Relaxed structures from a DFT study of N on O's site in a stack of amorphous Al2O3 between TaN(001) electrodes with 4.8 more O per nm²

They can include metastable forms and reference structures, such as a clean host or a free molecule. Learned potentials proposed many of the starting structures, and made any amorphous part.

A periodic cell (Al74N66O122Ta65), relaxed in r2SCAN:
327
Lattice="11.2093 0 0 0 11.2093 0 0.498 0.6534 28.3626" pbc="T T T"
N 10.812 4.523 0.048
N 8.272 6.139 0.024
N 9.901 8.816 0.001
N 3.102 9.624 0.047
N 0.645 0.155 0.076
Ta 2.852 0.548 0.093
N 9.171 1.944 0.119
N 2.349 2.764 0.094
N 6.633 3.654 0.085
N 3.881 5.359 0.057
Ta 7.701 8.363 0.089
Ta 0.941 9.138 0.093
Ta 5.275 10.132 0.095
N 7.483 10.598 0.06
Ta 9.672 10.958 0.187
N 5.941 5.804 2
Ta 1.288 7.212 1.988
Ta 4.865 0.905 2.11
N 0.291 2.326 2.08
N 4.555 3.123 2.055
N 1.702 5.024 2.06
Ta 5.809 7.921 2.125
Ta 0.353 0.195 2.188
N 2.62 0.667 2.226
N 7.039 1.494 2.216
N 8.711 4.072 2.235
Ta 8.124 6.236 2.205
N 10.362 6.639 2.204
N 3.523 7.469 2.21
Ta 10.099 8.88 2.17
Ta 3.079 9.628 2.231
Ta 7.247 10.431 2.182
Ta 9.288 1.907 2.284
Ta 2.4 2.901 2.284
Ta 6.566 3.783 2.285
Ta 10.884 4.376 2.268
Ta 3.845 5.244 2.251
N 7.993 8.39 2.375
N 0.979 9.358 2.388
N 5.162 9.952 2.437
N 9.384 10.947 2.392
Ta 6.194 5.745 4.241
N 1.388 6.988 4.231
Ta 2.728 0.741 4.343
Ta 11.163 2.291 4.271
Ta 4.268 3.195 4.302
Ta 1.876 4.853 4.275
N 5.572 7.838 4.348
N 4.836 1.005 4.414
N 6.441 3.497 4.426
N 10.797 4.527 4.434
N 8.378 6.329 4.415
N 9.991 8.872 4.409
N 3.174 9.816 4.397
N 7.517 10.468 4.372
N 0.613 0.141 4.454
Ta 6.945 1.329 4.497
N 8.983 2.038 4.456
N 2.079 2.745 4.515
N 4.004 5.433 4.468
Ta 3.41 7.608 4.484
Ta 7.701 8.355 4.538
Ta 9.645 11.09 4.528
Ta 8.55 4.194 4.564
Ta 10.514 6.744 4.591
Ta 1.054 9.153 4.577
Ta 5.334 10.019 4.644
N 11.309 2.455 6.506
N 4.469 3.077 6.508
N 1.834 5.083 6.476
Ta 1.215 7.152 6.544
Ta 2.948 9.594 6.54
N 2.646 0.622 6.582
N 7.08 1.6 6.588
Ta 9.27 1.766 6.642
Ta 6.64 3.785 6.558
N 6.001 5.827 6.579
Ta 8.144 6.1 6.613
Ta 5.684 7.967 6.591
Ta 10.101 8.674 6.599
Ta 7.21 10.576 6.584
N 9.424 10.768 6.634
Ta 0.371 0.286 6.697
Ta 4.914 0.987 6.726
Ta 2.22 2.897 6.689
N 8.843 3.966 6.697
Ta 11.021 4.522 6.654
Ta 3.915 5.165 6.7
N 3.476 7.431 6.671
N 7.859 8.374 6.745
N 10.279 6.544 6.798
N 0.874 9.349 6.809
N 5.061 10.026 6.899
Ta 6.85 1.421 8.729
Ta 1.805 4.816 8.726
N 1.32 7.042 8.729
Ta 9.643 10.998 8.732
N 9.108 1.877 8.792
Ta 11.339 2.245 8.804
Ta 4.33 3.223 8.751
N 6.512 3.624 8.777
N 10.845 4.433 8.761
N 9.964 8.752 8.784
N 3.022 9.604 8.753
N 7.361 10.518 8.757
N 4.716 0.967 8.911
N 2.248 2.654 8.854
Ta 8.654 4.059 8.881
N 4.048 5.366 8.85
N 8.16 6.212 8.85
Ta 3.508 7.476 8.943
N 5.663 7.779 8.891
N 0.507 11.279 8.901
Ta 10.431 6.62 9.004
Ta 7.726 8.38 9.015
Ta 5.265 9.946 9.036
Ta 2.551 0.543 9.05
Ta 0.893 9.145 9.131
Ta 6.14 5.598 9.391
O 6.59 1.384 10.727
O 8.866 3.997 10.738
O 3.311 7.366 10.734
O 4.226 3.049 10.848
O 1.793 4.909 10.817
O 9.567 11.032 10.826
N 2.8 0.65 10.883
O 0.225 2.015 10.909
O 10.55 6.418 10.858
O 7.939 8.66 10.854
O 0.805 9.188 10.92
O 5.017 10.235 10.897
Al 4.69 1.177 11.008
O 6.181 5.336 11.174
Al 3.05 4.063 11.751
Al 8.8 9.803 11.847
Al 10.386 0.97 11.861
Al 0.641 5.81 11.856
Al 1.643 1.482 11.973
Al 7.55 1.591 12.167
Al 9.541 3.889 12.321
O 9.234 2.127 12.54
Al 3.219 7.351 12.491
Al 4.331 9.955 12.56
O 4.753 0.779 12.741
O 1.383 7.155 12.722
O 4.808 8.086 12.727
Al 0.891 8.969 12.711
O 2.111 2.955 12.789
O 10.137 9.184 12.816
O 2.674 9.313 12.823
O 7.851 11.085 12.773
O 0.507 0.398 12.928
O 6.559 2.908 12.873
O 11.133 4.5 12.906
Al 6.67 4.852 12.856
O 3.524 5.372 12.873
O 8.437 4.836 13.265
O 6.999 6.869 13.305
Al 5.452 1.929 13.882
Al 6.085 8.303 13.907
Al 8.475 6.397 14.083
O 5.179 9.957 14.2
Al 0.783 3.652 14.3
O 5.724 4.837 14.363
Al 3.937 4.642 14.496
O 10.038 7.106 14.492
O 7.834 9.069 14.498
Al 9.942 9.04 14.599
Al 7.854 10.95 14.578
O 4.177 2.746 14.746
O 0.605 9.311 14.654
Al 0.696 11.426 14.835
O 6.666 1.08 14.896
O 0.859 2.035 14.949
O 9.659 10.989 14.942
O 2.602 11.511 14.983
O 2.267 4.216 15.175
Al 3.897 10.384 15.349
Al 2.635 2.11 15.485
O 10.656 4.245 15.563
Al 6.04 6.009 15.639
O 4.009 6.155 15.645
Al 10.797 6.007 15.704
O 7.828 6.263 15.682
O 5.844 7.872 15.703
O 1.262 6.564 15.822
Al 1.467 8.355 15.915
O 3.147 8.852 15.884
Al 7.631 8.734 16.315
O 9.57 9.006 16.467
O 7.587 10.603 16.53
Al 6.343 0.713 16.627
O 0.374 11.158 16.646
Al 2.559 5.361 16.663
Al 4.252 7.732 16.704
O 4.787 11.088 16.723
Al 9.739 11.031 16.843
Al 9.736 3.456 16.956
O 8.129 4.088 17.078
O 9.646 1.705 17.219
O 9.939 6.33 17.204
O 2.516 1.9 17.258
O 6.094 5.488 17.322
O 3.965 4.259 17.361
Al 8.094 5.92 17.513
O 6.343 2.05 17.626
O 0.821 8.406 17.564
O 7.595 7.707 17.729
Al 10.309 7.961 17.725
O 1.532 4.342 17.771
Al 1.542 0.505 17.887
Al 6.55 3.718 17.86
O 3.149 6.83 17.926
O 4.958 8.791 18.041
Al 4.291 10.442 18.34
Al 2.961 3.267 18.429
O 2.59 10.45 18.385
O 10.195 3.889 18.676
Al 4.659 5.362 18.701
O 9.576 10.908 18.72
Al 1.829 7.671 18.883
Al 6.349 8.083 18.911
Al 9.989 1.451 18.969
Al 0.485 4.729 19.063
O 0.547 1.3 19.224
O 8.076 5.488 19.294
O 9.864 8.236 19.334
O 5.829 4.142 19.425
O 0.585 6.439 19.364
O 5.594 6.698 19.599
O 3.303 4.657 19.717
O 7.252 9.333 19.676
O 5.1 11.177 19.709
O 3.086 2.012 19.879
Al 9.004 9.696 20.001
Al 9.021 4.24 20.176
O 9.217 2.308 20.354
Al 1.441 2.088 20.547
O 0.93 3.795 20.522
Al 6.597 5.477 20.54
O 1.557 8.425 20.458
Al 11.024 7.653 20.605
Al 6.457 10.53 20.768
Al 4.376 1.18 21.013
O 8.188 10.996 21.065
O 10.062 5.319 21.269
O 7.609 4.234 21.384
Al 3.661 4.36 21.388
O 9.989 9.039 21.484
Al 8.72 1.29 21.714
O 4.968 5.503 21.721
O 7.677 6.832 21.811
O 5.931 0.683 21.855
O 5.873 9.155 21.853
Al 0.599 4.915 21.965
O 3.535 11.071 21.989
O 4.234 2.796 22.075
O 0.565 6.837 22.093
O 1.376 1.438 22.16
Al 1.745 8.192 22.32
O 2.35 4.94 22.529
O 10.153 0.612 22.55
Al 9.078 6.1 22.583
O 3.524 8.155 22.586
O 1.071 9.857 22.669
Al 10.516 10.08 22.745
Al 6.876 8.017 22.815
Al 4.458 9.737 22.803
Al 4.369 6.614 22.932
O 7.733 2.067 22.963
O 11.143 3.567 22.972
Al 7.449 3.791 23.047
Al 2.105 11.23 23.005
Al 11.19 1.861 23.309
Al 6.514 0.793 23.527
O 8.772 4.741 23.704
Al 4.543 3.04 23.833
O 5.826 7.029 23.818
O 9.788 7.159 23.871
O 5.987 4.124 23.959
O 7.801 8.839 24.032
O 5.61 10.347 24.071
O 1.582 7.837 24.319
O 5.144 1.526 24.43
O 3.875 5.716 24.376
O 3.179 10.317 24.358
O 1.073 0.814 24.527
O 2.881 3.178 24.54
Al 2.3 4.916 24.491
O 10.332 9.776 24.49
O 9.991 2.313 24.641
Al 10.229 4.093 24.557
O 0.481 5.251 24.586
Al 11.335 6.946 24.733
O 7.791 11.428 24.684
Al 5.547 5.558 25.05
Al 9.218 8.419 25.084
Al 2.495 8.936 25.339
Al 6.996 9.927 25.27
Al 4.51 11.302 25.324
Al 8.873 1.314 25.52
Al 2.078 2.001 25.558
Al 11.309 10.779 25.554
O 9.543 4.567 26.224
O 10.578 7.57 26.23
O 3.297 1.031 26.349
O 5.002 4.192 26.312
O 2.277 5.349 26.306
O 6.529 6.334 26.313
O 3.807 8.319 26.298
O 1.351 9.865 26.349
O 0.861 2.837 26.441
O 8.172 9.098 26.409
O 5.751 10.661 26.449
O 7.743 2.229 26.469
O 10.103 11.627 26.47
Ta 9.299 4.661 27.993
Ta 4.929 3.898 28.092
Ta 2.25 5.515 28.086
Ta 6.677 6.485 28.141
N 1.795 7.621 28.12
N 5.385 1.769 28.225
Ta 3.878 8.159 28.191
Ta 7.422 2.112 28.287
Ta 0.569 2.982 28.298
Ta 10.913 7.459 28.276
N 6.025 8.573 28.359
